Relaxed crystal structures

CaI2 (P-3m1), relaxed in vdW-DF3-opt2:
{"group": "P-3m1", "cell": {"a": 4.438, "c": 6.906}, "sites": [["Ca", "1a", 0, 0, 0], ["I", "2d", "1/3", "2/3", 0.2573]]}

MgCl2 (P-3m1), relaxed in vdW-DF3-opt2:
{"group": "P-3m1", "cell": {"a": 3.631, "c": 5.775}, "sites": [["Mg", "1a", 0, 0, 0], ["Cl", "2d", "1/3", "2/3", 0.2379]]}

MgBr2 (P-3m1), relaxed in vdW-DF3-opt2:
{"group": "P-3m1", "cell": {"a": 3.835, "c": 6.206}, "sites": [["Mg", "1a", 0, 0, 0], ["Br", "2d", "1/3", "2/3", 0.2431]]}

CaCl2 (P-3m1), relaxed in vdW-DF3-opt2:
{"group": "P-3m1", "cell": {"a": 4.058, "c": 5.719}, "sites": [["Ca", "1a", 0, 0, 0], ["Cl", "2d", "1/3", "2/3", 0.2462]]}

SrCl2 (P-3m1), relaxed in vdW-DF3-opt2:
{"group": "P-3m1", "cell": {"a": 4.391, "c": 5.562}, "sites": [["Sr", "1a", 0, 0, 0], ["Cl", "2d", "1/3", "2/3", 0.2518]]}

HfO2 (P-3m1), relaxed in vdW-DF3-opt2:
{"group": "P-3m1", "cell": {"a": 3.235, "c": 4.628}, "sites": [["Hf", "1a", 0, 0, 0], ["O", "2d", "1/3", "2/3", 0.209]]}

BeCl2 (P-3m1), relaxed in vdW-DF3-opt2:
{"group": "P-3m1", "cell": {"a": 3.24, "c": 5.635}, "sites": [["Be", "1a", 0, 0, 0], ["Cl", "2d", "1/3", "2/3", 0.223]]}
